Relaxed structures from a DFT study of Cl substituting for Ru at the coincidence interface of RuAl(110) with Ti(0001)

They can include metastable forms and reference structures, such as a clean host or a free molecule. Learned potentials proposed many of the starting structures, and made any amorphous part.

A periodic cell (Al60ClRu59Ti72), relaxed in r2SCAN with the first 38 atoms held:
192
Lattice="8.9482 4.2182 0 -2.9827 12.6547 0 -0.1492 -0.9537 22.2344" pbc="T T T"
Ti 2.856 1.254 19.24
Ti 2.778 13.701 19.25
Ti -0.05 1.439 19.283
Ti -1.22 3.969 19.327
Ti 4.975 8.47 19.323
Ti 6.72 10.925 19.283
Ti 3.974 11.203 19.319
Ti 5.659 13.474 19.33
Ti 6.041 5.853 19.366
Ti 3.259 6.085 19.406
Ti 0.498 6.358 19.377
Ti 2.273 8.807 19.404
Ti -0.477 9.043 19.405
Ti 7.348 3.346 19.546
Ti 4.458 3.516 19.536
Ti 1.592 3.727 19.467
Ti 1.17 11.446 19.471
Ti -1.696 11.624 19.53
Ru 5.856 7.551 21.419
Ru 5.816 11.782 21.43
Ru -0.094 3.385 21.458
Ru 2.894 3.369 21.535
Ru -0.136 7.584 21.454
Ru 2.866 7.565 21.456
Ru -0.166 11.747 21.544
Ru 2.815 11.728 21.479
Ru -0.139 -0.886 21.566
Ru 5.859 3.344 21.566
Al 1.38 1.241 21.705
Al 4.337 1.221 21.696
Al -1.605 5.46 21.748
Al 4.301 13.88 21.736
Al 4.407 5.44 21.793
Al 7.379 5.45 21.752
Al 1.424 5.458 21.792
Al -1.681 9.682 21.786
Al 1.304 9.677 21.804
Al 4.324 9.673 21.759
Ru 0.035 2.191 1.52
Ru 3.002 2.182 1.503
Al 1.523 4.294 1.511
Al 4.503 4.287 1.537
Al 7.475 4.288 1.544
Ru 0.023 6.398 1.536
Ru 6.009 6.403 1.547
Al -1.487 8.505 1.49
Al 1.508 8.508 1.497
Al 4.503 8.511 1.49
Al 7.491 8.513 1.487
Ru 2.997 10.614 1.548
Ru 5.986 10.614 1.528
Al -1.484 12.727 1.535
Al 1.499 12.722 1.513
Al 4.476 12.72 1.489
Ru 2.986 14.825 1.513
Ru 5.956 14.826 1.535
Ru 3.022 6.399 1.558
Ru -0.004 10.613 1.557
Ru 0.012 0.066 3.63
Al 1.516 2.176 3.644
Al 4.484 2.173 3.644
Ru 0.025 4.286 3.613
Ru 3.005 4.285 3.628
Ru 5.984 4.28 3.635
Ru 0.01 8.498 3.604
Ru 3.001 8.501 3.605
Ru 5.992 8.505 3.604
Ru 0.008 12.716 3.62
Ru 2.993 12.717 3.613
Ru 5.973 12.712 3.603
Al -1.471 6.391 3.659
Al 1.511 6.394 3.665
Al 4.503 6.394 3.667
Al 7.486 6.394 3.658
Al -1.5 10.606 3.652
Al 1.503 10.607 3.663
Al 4.492 10.607 3.658
Al 4.48 14.825 3.654
Al 1.519 4.287 5.726
Al 4.497 4.284 5.742
Al 7.47 4.281 5.745
Al -1.486 8.495 5.71
Al 1.5 8.507 5.703
Al 4.495 8.502 5.702
Al 7.487 8.502 5.709
Ru -0.014 10.604 5.739
Al -1.489 12.719 5.731
Al 1.484 12.711 5.706
Al 4.492 12.714 5.705
Ru 0.021 2.174 5.752
Ru 2.996 2.174 5.751
Ru 0.02 6.397 5.765
Ru 3.004 6.396 5.762
Ru 5.986 6.391 5.757
Ru 3.002 10.606 5.761
Ru 5.983 10.606 5.759
Ru 2.994 14.827 5.751
Ru 5.974 14.826 5.758
Al 1.513 2.167 7.839
Al 4.476 2.184 7.838
Ru 0.035 4.274 7.839
Al 7.48 6.38 7.847
Ru 0.012 8.504 7.846
Ru 2.989 8.482 7.832
Ru 5.986 8.493 7.809
Al 1.472 10.599 7.785
Ru 2.97 12.713 7.813
Ru 5.972 12.703 7.829
Ru 0.008 0.054 7.875
Ru 3.016 4.294 7.872
Ru 5.986 4.274 7.889
Al -1.471 6.378 7.865
Al 1.508 6.371 7.879
Al 4.503 6.384 7.874
Al -1.493 10.599 7.881
Al 4.486 10.598 7.879
Ru -0.002 12.692 7.855
Al 4.489 14.821 7.863
Al 1.392 8.322 9.845
Al 7.503 8.437 9.818
Al 4.583 8.491 9.824
Al 4.454 12.703 9.803
Al 1.409 12.839 9.816
Al 1.564 4.296 9.876
Al 4.511 4.289 9.928
Al 7.471 4.257 9.932
Al -1.514 8.481 9.852
Al -1.509 12.704 9.896
Ru 0.041 2.175 10.06
Ru 2.97 2.208 10.055
Ru 6.024 6.396 10.085
Ru 2.976 14.778 10.067
Ru 5.957 14.782 10.121
Ru -0.031 6.281 10.179
Ru 3.043 6.477 10.152
Ru -0.027 10.566 10.213
Ru 6.014 10.6 10.151
Cl 2.384 10.572 10.727
Ti 4.413 2.06 12.079
Ti 1.511 2.22 12.086
Ti 7.586 6.573 12.101
Ti 4.33 14.495 12.118
Ti 4.738 6.783 12.175
Ti 6.372 9.182 12.206
Ti -1.778 10.07 12.242
Ti 5.494 11.934 12.22
Ti 0.224 4.745 12.261
Ti 1.947 7.022 12.331
Ti -0.77 7.35 12.308
Ti 3.701 9.373 12.338
Ti -0.141 12.41 12.309
Ti -0.021 -0.095 12.368
Ti 6.01 4.305 12.395
Ti 3.107 4.533 12.364
Ti 2.664 12.244 12.35
Ti 0.911 9.715 12.468
Ti 2.922 1.34 14.513
Ti 0.084 1.544 14.534
Ti 3.909 11.097 14.524
Ti 5.569 13.503 14.525
Ti 2.775 13.791 14.527
Ti 7.416 3.402 14.648
Ti 1.701 3.852 14.621
Ti -1.113 4.051 14.583
Ti 6.211 5.965 14.57
Ti 3.4 6.182 14.618
Ti 0.572 6.39 14.642
Ti 5.048 8.481 14.62
Ti -0.609 8.964 14.632
Ti 6.706 10.839 14.593
Ti 1.113 11.406 14.639
Ti -1.666 11.606 14.644
Ti 4.537 3.634 14.658
Ti 2.247 8.719 14.666
Ti 4.337 1.97 16.98
Ti 1.478 2.195 16.984
Ti 7.592 6.625 16.988
Ti 4.805 6.867 17.026
Ti -0.778 7.393 17.026
Ti 6.49 9.259 17.024
Ti 3.693 9.524 17.013
Ti -1.914 9.962 17.037
Ti 5.341 11.858 16.963
Ti 2.531 12.064 17.019
Ti 4.217 14.412 17.008
Ti -0.126 -0.178 17.102
Ti 5.981 4.262 17.122
Ti 3.15 4.505 17.126
Ti 0.345 4.768 17.08
Ti 2.018 7.137 17.074
Ti 0.89 9.754 17.061
Ti -0.288 12.27 17.072

A periodic cell (Al60ClRu59Ti72), relaxed in r2SCAN with the first 38 atoms held:
192
Lattice="8.9482 4.2182 0 -2.9827 12.6547 0 -0.1492 -0.9537 22.2344" pbc="T T T"
Ti 2.856 1.254 19.24
Ti 2.778 13.701 19.25
Ti -0.05 1.439 19.283
Ti -1.22 3.969 19.327
Ti 4.975 8.47 19.323
Ti 6.72 10.925 19.283
Ti 3.974 11.203 19.319
Ti 5.659 13.474 19.33
Ti 6.041 5.853 19.366
Ti 3.259 6.085 19.406
Ti 0.498 6.358 19.377
Ti 2.273 8.807 19.404
Ti -0.477 9.043 19.405
Ti 7.348 3.346 19.546
Ti 4.458 3.516 19.536
Ti 1.592 3.727 19.467
Ti 1.17 11.446 19.471
Ti -1.696 11.624 19.53
Ru 5.856 7.551 21.419
Ru 5.816 11.782 21.43
Ru -0.094 3.385 21.458
Ru 2.894 3.369 21.535
Ru -0.136 7.584 21.454
Ru 2.866 7.565 21.456
Ru -0.166 11.747 21.544
Ru 2.815 11.728 21.479
Ru -0.139 -0.886 21.566
Ru 5.859 3.344 21.566
Al 1.38 1.241 21.705
Al 4.337 1.221 21.696
Al -1.605 5.46 21.748
Al 4.301 13.88 21.736
Al 4.407 5.44 21.793
Al 7.379 5.45 21.752
Al 1.424 5.458 21.792
Al -1.681 9.682 21.786
Al 1.304 9.677 21.804
Al 4.324 9.673 21.759
Ru 0.04 2.203 1.52
Ru 3.007 2.191 1.503
Al 1.527 4.303 1.512
Al 4.507 4.298 1.535
Al 7.481 4.299 1.541
Ru 0.03 6.409 1.537
Ru 6.014 6.417 1.546
Al -1.48 8.514 1.49
Al 1.515 8.517 1.499
Al 4.511 8.521 1.49
Al 7.499 8.524 1.49
Ru 3.004 10.624 1.548
Ru 5.992 10.626 1.528
Al -1.477 12.737 1.535
Al 1.505 12.732 1.511
Al 4.485 12.73 1.486
Ru 2.99 14.835 1.509
Ru 5.964 14.836 1.535
Ru 3.027 6.41 1.56
Ru 0.002 10.623 1.559
Ru 0.021 0.084 3.625
Al 1.524 2.195 3.645
Al 4.5 2.192 3.642
Ru 0.037 4.307 3.618
Ru 3.016 4.301 3.63
Ru 5.992 4.303 3.63
Ru 0.023 8.518 3.605
Ru 3.017 8.521 3.606
Ru 6.005 8.525 3.606
Ru 0.023 12.738 3.619
Ru 3.007 12.733 3.607
Ru 5.985 12.735 3.603
Al 4.481 14.846 3.64
Al -1.46 6.413 3.66
Al 1.523 6.414 3.665
Al 4.515 6.414 3.667
Al 7.499 6.416 3.657
Al -1.477 10.627 3.662
Al 1.515 10.626 3.663
Al 4.507 10.627 3.661
Ru 3.017 2.203 5.747
Al 1.535 4.314 5.733
Al 4.511 4.312 5.744
Al 7.481 4.314 5.738
Al -1.467 8.535 5.704
Al 1.524 8.531 5.704
Al 4.52 8.53 5.706
Al 7.505 8.534 5.717
Al -1.481 12.74 5.713
Al 1.524 12.743 5.704
Al 4.5 12.742 5.709
Ru 3.013 14.858 5.75
Ru 5.97 14.853 5.736
Ru 0.036 2.204 5.754
Ru 0.038 6.424 5.765
Ru 3.02 6.421 5.761
Ru 6.005 6.423 5.758
Ru 0.034 10.634 5.761
Ru 3.015 10.634 5.759
Ru 6.003 10.643 5.763
Al 1.523 2.224 7.834
Al 4.516 2.212 7.848
Al 7.506 6.425 7.845
Ru 0.027 8.519 7.839
Ru 3.02 8.53 7.811
Ru 6.021 8.53 7.827
Al -1.49 10.635 7.785
Ru 3.008 12.744 7.818
Ru 0.014 12.753 7.819
Ru 6.001 12.759 7.84
Ru 0.028 0.074 7.872
Ru 0.061 4.334 7.856
Ru 3.035 4.319 7.88
Ru 6.009 4.316 7.882
Al -1.455 6.411 7.882
Al 1.547 6.425 7.886
Al 4.52 6.42 7.862
Al 1.522 10.635 7.88
Al 4.513 10.635 7.86
Al 4.502 14.858 7.869
Al 1.616 8.54 9.839
Al 4.545 8.485 9.809
Al 7.56 8.558 9.849
Al 1.511 12.769 9.805
Al 4.461 12.757 9.826
Al -1.537 12.896 9.835
Al 1.573 4.332 9.899
Al 4.531 4.317 9.93
Al 7.486 4.313 9.922
Al -1.571 8.374 9.853
Ru 3.018 2.186 10.051
Ru 0.031 2.267 10.053
Ru 3.067 6.447 10.126
Ru 6.046 6.454 10.076
Ru 3.054 10.659 10.148
Ru 3.007 14.844 10.085
Ru 0.083 6.503 10.174
Ru 5.953 10.548 10.165
Ru 5.985 14.808 10.205
Cl -0.522 10.685 10.74
Ti 4.413 2.005 12.091
Ti 1.507 2.192 12.071
Ti 7.557 6.574 12.092
Ti 4.692 6.725 12.146
Ti 6.304 9.122 12.229
Ti 3.538 9.353 12.204
Ti 2.623 12.095 12.217
Ti 4.286 14.46 12.174
Ti 0.211 4.706 12.313
Ti 1.874 6.978 12.267
Ti -0.9 7.202 12.347
Ti 5.347 11.805 12.254
Ti -0.05 -0.101 12.353
Ti 6.013 4.275 12.385
Ti 3.098 4.476 12.381
Ti 0.879 9.601 12.36
Ti -0.202 12.397 12.361
Ti -1.954 9.91 12.494
Ti 2.883 1.313 14.526
Ti 0.045 1.52 14.525
Ti 2.704 13.696 14.505
Ti 7.396 3.348 14.645
Ti 4.534 3.585 14.648
Ti 1.664 3.806 14.632
Ti -1.162 4.035 14.589
Ti 6.169 5.935 14.555
Ti 3.353 6.136 14.606
Ti 0.544 6.351 14.637
Ti 4.979 8.444 14.588
Ti 2.197 8.679 14.642
Ti -0.588 8.915 14.649
Ti 6.647 10.805 14.609
Ti 3.855 11.036 14.574
Ti 1.054 11.297 14.574
Ti 5.473 13.383 14.602
Ti -1.734 11.606 14.675
Ti 4.327 1.963 16.989
Ti 1.459 2.17 16.987
Ti 7.58 6.61 16.985
Ti 4.788 6.85 17.015
Ti -0.795 7.375 17.031
Ti 6.463 9.239 17.027
Ti 3.674 9.493 17.01
Ti 0.883 9.737 17.046
Ti 5.318 11.832 16.991
Ti 2.508 12.045 17.001
Ti 4.193 14.393 17.011
Ti -0.143 -0.19 17.103
Ti 5.972 4.25 17.12
Ti 3.139 4.487 17.122
Ti 0.328 4.75 17.087
Ti 2 7.117 17.061
Ti -1.924 9.944 17.056
Ti -0.289 12.25 17.068

A periodic cell (Al60ClRu59Ti72), relaxed in r2SCAN with the first 38 atoms held:
192
Lattice="8.9482 4.2182 0 -2.9827 12.6547 0 -0.1492 -0.9537 22.2344" pbc="T T T"
Ti 2.856 1.254 19.24
Ti 2.778 13.701 19.25
Ti -0.05 1.439 19.283
Ti -1.22 3.969 19.327
Ti 4.975 8.47 19.323
Ti 6.72 10.925 19.283
Ti 3.974 11.203 19.319
Ti 5.659 13.474 19.33
Ti 6.041 5.853 19.366
Ti 3.259 6.085 19.406
Ti 0.498 6.358 19.377
Ti 2.273 8.807 19.404
Ti -0.477 9.043 19.405
Ti 7.348 3.346 19.546
Ti 4.458 3.516 19.536
Ti 1.592 3.727 19.467
Ti 1.17 11.446 19.471
Ti -1.696 11.624 19.53
Ru 5.856 7.551 21.419
Ru 5.816 11.782 21.43
Ru -0.094 3.385 21.458
Ru 2.894 3.369 21.535
Ru -0.136 7.584 21.454
Ru 2.866 7.565 21.456
Ru -0.166 11.747 21.544
Ru 2.815 11.728 21.479
Ru -0.139 -0.886 21.566
Ru 5.859 3.344 21.566
Al 1.38 1.241 21.705
Al 4.337 1.221 21.696
Al -1.605 5.46 21.748
Al 4.301 13.88 21.736
Al 4.407 5.44 21.793
Al 7.379 5.45 21.752
Al 1.424 5.458 21.792
Al -1.681 9.682 21.786
Al 1.304 9.677 21.804
Al 4.324 9.673 21.759
Ru 0.041 2.2 1.52
Ru 3.009 2.192 1.503
Al 1.53 4.305 1.509
Al 4.51 4.298 1.536
Al 7.481 4.3 1.545
Ru 0.03 6.411 1.532
Ru 6.016 6.417 1.545
Al -1.479 8.516 1.491
Al 1.516 8.519 1.496
Al 4.513 8.523 1.489
Al 7.499 8.524 1.488
Ru 3.004 10.627 1.547
Ru 5.993 10.628 1.527
Al -1.478 12.738 1.537
Al 1.507 12.734 1.512
Al 4.486 12.731 1.489
Ru 2.993 14.838 1.514
Ru 5.964 14.839 1.539
Ru 3.03 6.412 1.554
Ru 0.003 10.626 1.56
Ru 0.024 0.086 3.633
Al 1.527 2.196 3.644
Al 4.499 2.197 3.644
Ru 0.042 4.309 3.611
Ru 3.017 4.305 3.627
Ru 5.994 4.307 3.637
Al 1.533 6.418 3.647
Ru 0.027 8.522 3.604
Ru 3.018 8.527 3.602
Ru 6.007 8.527 3.604
Ru 0.024 12.74 3.622
Ru 3.006 12.74 3.612
Ru 5.988 12.74 3.604
Al -1.459 6.416 3.652
Al 4.515 6.418 3.665
Al 7.501 6.418 3.656
Al -1.477 10.631 3.667
Al 1.515 10.631 3.665
Al 4.505 10.632 3.656
Al 4.49 14.85 3.655
Al 1.535 4.313 5.735
Al 4.507 4.316 5.749
Al 7.481 4.313 5.746
Ru 0.06 6.427 5.735
Al -1.458 8.527 5.702
Al 1.534 8.538 5.704
Al 4.509 8.535 5.699
Al 7.518 8.538 5.703
Al -1.471 12.747 5.729
Al 1.511 12.749 5.713
Al 4.505 12.748 5.705
Ru 0.039 2.206 5.753
Ru 3.013 2.208 5.751
Ru 3.019 6.424 5.757
Ru 6.004 6.426 5.753
Ru 0.028 10.635 5.762
Ru 3.016 10.645 5.758
Ru 5.997 10.64 5.756
Ru 3.01 14.862 5.753
Ru 5.989 14.857 5.759
Al 1.521 2.213 7.841
Al 4.499 2.217 7.845
Al -1.42 6.438 7.783
Al 7.508 6.412 7.84
Ru 0.041 8.534 7.832
Ru 3.032 8.548 7.821
Ru 6.033 8.539 7.811
Ru 0.016 12.757 7.838
Ru 3.011 12.755 7.81
Ru 6.007 12.768 7.836
Ru 0.02 0.083 7.871
Ru 0.05 4.342 7.867
Ru 3.021 4.324 7.886
Ru 5.994 4.322 7.892
Al 1.543 6.434 7.876
Al 4.513 6.429 7.858
Al -1.456 10.661 7.871
Al 1.524 10.654 7.866
Al 4.516 10.653 7.873
Al 4.494 14.866 7.87
Al 7.59 8.419 9.836
Al 1.564 8.543 9.84
Al 4.554 8.542 9.802
Al -1.343 8.696 9.826
Al 4.414 12.748 9.822
Al 1.493 12.805 9.814
Al 1.555 4.342 9.929
Al 4.505 4.343 9.941
Al 7.476 4.304 9.925
Al -1.508 12.736 9.874
Ru 0.062 2.178 10.055
Ru 2.989 2.211 10.063
Ru 3.053 6.484 10.094
Ru 6.027 6.475 10.061
Ru 5.966 14.768 10.148
Ru 2.975 14.858 10.081
Ru 0.091 6.478 10.191
Ru 2.986 10.62 10.158
Ru 0.08 10.735 10.191
Cl 6.647 10.65 10.713
Ti 4.397 2.024 12.085
Ti 1.507 2.176 12.091
Ti 7.552 6.546 12.082
Ti 4.652 6.719 12.113
Ti 4.287 14.452 12.131
Ti 1.825 6.908 12.22
Ti 3.516 9.3 12.223
Ti 2.627 12.081 12.19
Ti -0.041 -0.123 12.345
Ti 0.862 9.697 12.289
Ti -1.866 10.018 12.309
Ti 5.324 11.832 12.333
Ti -0.165 12.335 12.26
Ti 5.987 4.277 12.384
Ti 3.065 4.456 12.397
Ti 0.158 4.646 12.372
Ti 6.269 8.99 12.388
Ti -0.826 7.346 12.457
Ti 2.887 1.28 14.517
Ti 0.028 1.509 14.531
Ti 6.15 5.954 14.537
Ti 5.542 13.437 14.544
Ti 2.743 13.681 14.483
Ti 7.381 3.358 14.627
Ti 3.336 6.13 14.595
Ti 4.936 8.43 14.639
Ti 2.143 8.652 14.612
Ti 6.643 10.784 14.617
Ti 3.843 11.033 14.553
Ti 1.082 11.326 14.604
Ti -1.718 11.593 14.645
Ti 4.527 3.58 14.658
Ti 1.673 3.788 14.659
Ti -1.164 4 14.651
Ti 0.54 6.325 14.652
Ti -0.607 8.992 14.658
Ti 4.325 1.949 16.971
Ti 1.457 2.163 16.989
Ti 7.569 6.595 16.997
Ti 4.787 6.838 17.02
Ti -0.797 7.373 17.029
Ti 6.455 9.242 17.049
Ti 3.653 9.498 17.008
Ti 0.884 9.736 17.046
Ti -1.932 9.947 17.045
Ti 5.319 11.837 16.983
Ti 2.507 12.054 17.009
Ti 4.191 14.389 16.997
Ti -0.143 -0.199 17.101
Ti 5.97 4.247 17.118
Ti 3.138 4.484 17.126
Ti 0.328 4.747 17.1
Ti 2.002 7.118 17.053
Ti -0.301 12.243 17.067

A periodic cell (Al60ClRu59Ti72), relaxed in r2SCAN with the first 38 atoms held:
192
Lattice="8.9482 4.2182 0 -2.9827 12.6547 0 -0.1492 -0.9537 22.2344" pbc="T T T"
Ti 2.856 1.254 19.24
Ti 2.778 13.701 19.25
Ti -0.05 1.439 19.283
Ti -1.22 3.969 19.327
Ti 4.975 8.47 19.323
Ti 6.72 10.925 19.283
Ti 3.974 11.203 19.319
Ti 5.659 13.474 19.33
Ti 6.041 5.853 19.366
Ti 3.259 6.085 19.406
Ti 0.498 6.358 19.377
Ti 2.273 8.807 19.404
Ti -0.477 9.043 19.405
Ti 7.348 3.346 19.546
Ti 4.458 3.516 19.536
Ti 1.592 3.727 19.467
Ti 1.17 11.446 19.471
Ti -1.696 11.624 19.53
Ru 5.856 7.551 21.419
Ru 5.816 11.782 21.43
Ru -0.094 3.385 21.458
Ru 2.894 3.369 21.535
Ru -0.136 7.584 21.454
Ru 2.866 7.565 21.456
Ru -0.166 11.747 21.544
Ru 2.815 11.728 21.479
Ru -0.139 -0.886 21.566
Ru 5.859 3.344 21.566
Al 1.38 1.241 21.705
Al 4.337 1.221 21.696
Al -1.605 5.46 21.748
Al 4.301 13.88 21.736
Al 4.407 5.44 21.793
Al 7.379 5.45 21.752
Al 1.424 5.458 21.792
Al -1.681 9.682 21.786
Al 1.304 9.677 21.804
Al 4.324 9.673 21.759
Ru 0.035 2.189 1.52
Ru 3.002 2.178 1.503
Al 1.522 4.293 1.508
Al 4.503 4.287 1.533
Al 7.476 4.288 1.544
Ru 0.022 6.399 1.535
Ru 6.011 6.405 1.542
Al -1.488 8.504 1.493
Al 1.507 8.508 1.498
Al 4.501 8.511 1.487
Al 7.49 8.514 1.486
Ru 2.996 10.615 1.548
Ru 5.984 10.616 1.527
Al -1.484 12.727 1.54
Al 1.497 12.722 1.515
Al 4.476 12.721 1.491
Ru 2.986 14.824 1.514
Ru 5.958 14.827 1.541
Ru 3.021 6.4 1.554
Ru -0.005 10.613 1.56
Ru 0.011 0.067 3.636
Al 1.515 2.175 3.645
Al 4.483 2.172 3.644
Ru 0.023 4.285 3.609
Ru 3.006 4.284 3.621
Ru 5.983 4.281 3.632
Ru 0.009 8.501 3.606
Ru 3.001 8.504 3.604
Ru 5.988 8.509 3.599
Ru 0.009 12.717 3.628
Ru 2.989 12.717 3.615
Ru 5.969 12.717 3.607
Al -1.476 6.394 3.653
Al 1.508 6.395 3.657
Al 4.509 6.396 3.651
Al 7.482 6.395 3.656
Al -1.493 10.609 3.668
Al 1.498 10.608 3.667
Al 4.487 10.61 3.66
Al 4.476 14.828 3.656
Ru 0.015 2.173 5.748
Al 1.525 4.288 5.711
Al 4.492 4.279 5.741
Al 7.463 4.282 5.748
Ru 3.019 6.394 5.735
Al -1.483 8.499 5.706
Al 1.504 8.495 5.702
Al 4.495 8.506 5.703
Al 7.471 8.503 5.699
Al -1.492 12.715 5.738
Al 1.49 12.714 5.721
Al 4.473 12.717 5.71
Ru 2.995 2.174 5.754
Ru 0.008 6.391 5.758
Ru 5.979 6.392 5.753
Ru 0.003 10.605 5.765
Ru 2.99 10.605 5.761
Ru 5.979 10.613 5.756
Ru 2.987 14.828 5.755
Ru 5.968 14.827 5.761
Al 1.508 2.149 7.837
Al 4.47 2.169 7.846
Ru 0.034 4.276 7.819
Al 1.533 6.397 7.782
Al 7.465 6.379 7.847
Ru 0.015 8.511 7.842
Ru 2.992 8.492 7.829
Ru 5.99 8.501 7.814
Ru 2.97 12.717 7.83
Ru 5.969 12.714 7.815
Ru -0.007 0.055 7.881
Ru 2.996 4.301 7.879
Ru 5.965 4.277 7.889
Al -1.476 6.392 7.875
Al 4.489 6.389 7.867
Al -1.502 10.603 7.884
Al 1.501 10.616 7.879
Al 4.481 10.61 7.857
Ru -0.012 12.694 7.856
Al 4.468 14.827 7.859
Al -1.576 8.473 9.835
Al 4.527 8.48 9.816
Al 7.49 8.476 9.808
Al 1.613 8.643 9.842
Al 4.443 12.751 9.81
Al 1.584 4.138 9.852
Al 4.485 4.288 9.943
Al 7.443 4.28 9.933
Al -1.52 12.695 9.895
Al 1.438 12.687 9.852
Ru 2.997 2.115 10.055
Ru 0.011 2.193 10.051
Ru 5.99 6.416 10.072
Ru 5.931 10.559 10.145
Ru 2.945 14.803 10.078
Ru 5.927 14.803 10.121
Ru 3.014 6.444 10.195
Ru -0.033 10.514 10.183
Ru 3.037 10.676 10.172
Cl 0.605 6.335 10.721
Ti 4.412 2.037 12.101
Ti 1.508 2.204 12.079
Ti 7.548 6.583 12.09
Ti 4.312 14.52 12.119
Ti 4.698 6.745 12.162
Ti 6.381 9.159 12.223
Ti 3.688 9.483 12.242
Ti -1.784 10.047 12.208
Ti 5.481 11.908 12.192
Ti 2.692 12.177 12.236
Ti 0.994 9.844 12.341
Ti -0.138 12.384 12.298
Ti -0.046 -0.091 12.361
Ti 5.979 4.302 12.397
Ti 3.073 4.491 12.405
Ti 0.21 4.637 12.392
Ti -0.78 7.41 12.362
Ti 2.024 7.167 12.501
Ti 2.896 1.33 14.52
Ti 0.068 1.561 14.52
Ti 5.597 13.488 14.504
Ti 2.778 13.751 14.514
Ti -1.155 4.03 14.622
Ti 6.198 5.959 14.567
Ti 4.991 8.465 14.583
Ti -0.547 9.001 14.588
Ti 6.694 10.846 14.571
Ti 3.926 11.124 14.56
Ti 1.125 11.413 14.628
Ti -1.674 11.608 14.621
Ti 7.407 3.396 14.651
Ti 4.546 3.611 14.672
Ti 1.701 3.827 14.669
Ti 3.404 6.143 14.659
Ti 0.541 6.369 14.656
Ti 2.242 8.799 14.694
Ti 4.34 1.965 16.982
Ti 1.471 2.189 16.998
Ti 7.594 6.613 17
Ti 4.812 6.876 17.024
Ti -0.777 7.402 17.022
Ti 6.474 9.265 17.018
Ti 3.701 9.528 17.015
Ti -1.913 9.963 17.028
Ti 5.342 11.871 16.972
Ti 2.525 12.06 17.019
Ti 4.216 14.403 16.994
Ti -0.125 -0.179 17.097
Ti 5.979 4.261 17.124
Ti 3.154 4.5 17.139
Ti 0.343 4.773 17.094
Ti 2.015 7.137 17.078
Ti 0.887 9.762 17.058
Ti -0.29 12.266 17.073
